Relaxed structures from a DFT study of F on C's site next to interstitial O in SiC (P63mc); 4H polytype, on the quasi-cubic site of C

They can include metastable forms, forms that only their symmetry keeps from distorting, and reference structures, such as a clean host or a free molecule. Many lattices were held, and may come from another functional. Learned potentials proposed many of the starting structures, and made any amorphous part.

A supercell with the defect (79 C, 1 F, 1 O and 80 Si atoms, net moment 1 μB), relaxed in HSE06:
161
Lattice="-6.1558 10.6622 0 7.6948 -2.6655 -10.0772 -12.3116 -5.3311 0" pbc="T T T"
Si 4.606 -2.667 -10.066
Si -3.073 0.003 -10.075
Si -0.006 5.32 -10.063
Si 1.534 7.994 -10.07
O -3.657 4.995 -8.664
C -6.142 -5.3 -8.19
C -3.098 -5.324 -8.19
C -7.691 -2.669 -8.188
C -4.606 -2.652 -8.19
C -1.529 -2.661 -8.186
C 1.553 -2.691 -8.195
C 4.668 -2.571 -8.187
C -9.198 -0.001 -8.19
C -6.154 -0.02 -8.191
C -3.065 0.008 -8.185
C 0.004 0.004 -8.187
C 3.078 0.009 -8.191
C -4.656 2.598 -8.197
C -10.757 2.677 -8.182
C -7.702 2.66 -8.191
C -1.553 2.694 -8.193
C 1.549 2.664 -8.188
C -6.236 5.33 -8.199
C 0.109 5.331 -8.184
Si -4.623 -6.209 -7.559
Si -0.001 -3.564 -7.556
Si -6.145 -3.537 -7.562
Si -3.074 -3.548 -7.561
Si -7.681 -0.898 -7.561
Si -4.604 -0.882 -7.561
Si -1.534 -0.884 -7.555
Si 1.547 -0.885 -7.556
Si 4.633 -0.831 -7.556
Si -6.179 1.744 -7.563
Si -9.231 1.773 -7.558
Si -3.084 1.782 -7.555
Si 0.005 1.783 -7.553
Si 3.078 1.775 -7.565
Si -7.737 4.437 -7.563
Si -4.766 4.359 -7.642
Si 1.599 4.433 -7.552
Si 0.027 7.125 -7.56
F -2.174 5.856 -7.461
Si -1.248 4.347 -7.422
Si -3.02 7.415 -7.419
C -7.692 -6.203 -5.661
C -9.237 -3.554 -5.669
C -3.078 -3.553 -5.665
C -6.154 -3.547 -5.667
C -10.754 -0.889 -5.655
C -7.689 -0.887 -5.666
C -4.614 -0.884 -5.665
C -1.54 -0.888 -5.658
C 1.533 -0.882 -5.659
C -12.318 1.776 -5.656
C -9.234 1.777 -5.663
C -6.158 1.781 -5.671
C -3.072 1.775 -5.657
C 0.001 1.771 -5.657
C -10.774 4.444 -5.664
C -7.693 4.441 -5.671
C -4.592 4.458 -5.742
C -6.157 7.116 -5.657
C -1.493 4.401 -5.589
C -3.095 7.17 -5.588
Si -7.699 -2.666 -5.051
Si -4.61 2.673 -5.062
Si -6.147 5.336 -5.063
Si -3.064 5.34 -5.052
Si -9.235 -5.325 -5.039
Si -6.155 -5.323 -5.045
Si -10.77 -2.666 -5.038
Si -4.615 -2.661 -5.046
Si -1.545 -2.662 -5.034
Si -12.281 0.002 -5.007
Si -9.222 0.002 -5.035
Si -6.152 0.007 -5.049
Si -3.077 -0.003 -5.034
Si -0.002 0.001 -5.033
Si -1.527 2.637 -5.001
Si -13.838 2.693 -5.008
Si -10.772 2.667 -5.04
Si -7.695 2.667 -5.042
Si -9.229 5.33 -5.049
Si -4.639 8.024 -5
C -7.709 -2.67 -3.167
C -4.627 -2.67 -3.156
C -6.157 0.009 -3.167
C -7.694 2.665 -3.153
C -4.617 2.672 -3.166
C -12.319 5.323 -3.163
C -9.226 5.325 -3.167
C -6.149 5.328 -3.166
C -3.079 5.329 -3.159
C -9.238 -5.332 -3.148
C -10.778 -2.668 -3.149
C -12.302 0.002 -3.129
C -9.23 0.002 -3.146
C -3.081 -0.009 -3.137
C -0.004 -0.003 -3.142
C -13.847 2.668 -3.132
C -10.77 2.665 -3.149
C -1.541 2.65 -3.125
C -7.705 7.998 -3.136
C -4.631 8.003 -3.124
Si -6.179 -1.767 -2.561
Si -10.774 6.196 -2.559
Si -10.776 -4.443 -2.516
Si -7.696 -4.443 -2.525
Si -12.311 -1.78 -2.512
Si -9.241 -1.776 -2.525
Si -3.095 -1.787 -2.498
Si -13.849 0.887 -2.517
Si -10.763 0.892 -2.508
Si -7.691 0.891 -2.52
Si -4.618 0.891 -2.526
Si -1.541 0.879 -2.502
Si -15.392 3.557 -2.512
Si -12.307 3.551 -2.517
Si -9.23 3.554 -2.521
Si -6.155 3.554 -2.527
Si -3.079 3.552 -2.52
Si -7.692 6.216 -2.526
Si -4.617 6.218 -2.52
Si -6.166 8.888 -2.502
C -6.205 -1.761 -0.692
C -10.781 6.168 -0.691
C -10.776 -4.444 -0.621
C -12.316 -1.777 -0.622
C -9.253 -1.774 -0.632
C -13.853 0.881 -0.624
C -10.766 0.892 -0.616
C -7.691 0.891 -0.621
C -4.619 0.89 -0.628
C -1.544 0.878 -0.614
C -12.314 3.536 -0.628
C -15.39 3.553 -0.621
C -9.229 3.556 -0.621
C -6.155 3.554 -0.63
C -3.081 3.552 -0.625
C -13.852 6.218 -0.626
C -7.692 6.216 -0.627
C -4.616 6.218 -0.625
C -9.287 8.854 -0.562
C -6.166 8.886 -0.612
Si -10.887 7.93 -0.142
Si -10.783 -2.666 -0.002
Si -7.723 -2.66 -0.018
Si -12.309 0.001 -0.002
Si -9.229 0 0
Si -6.155 -0.009 -0.016
Si -13.854 2.655 -0.003
Si -7.691 2.667 -0.002
Si -4.623 2.667 -0.002
Si -1.543 2.665 -0.001
Si -15.394 5.329 -0.002
Si -12.318 5.303 -0.016
Si -9.24 5.337 -0.015
Si -6.154 5.326 -0.002
Si -3.081 5.325 0
Si -4.617 7.994 -0.001
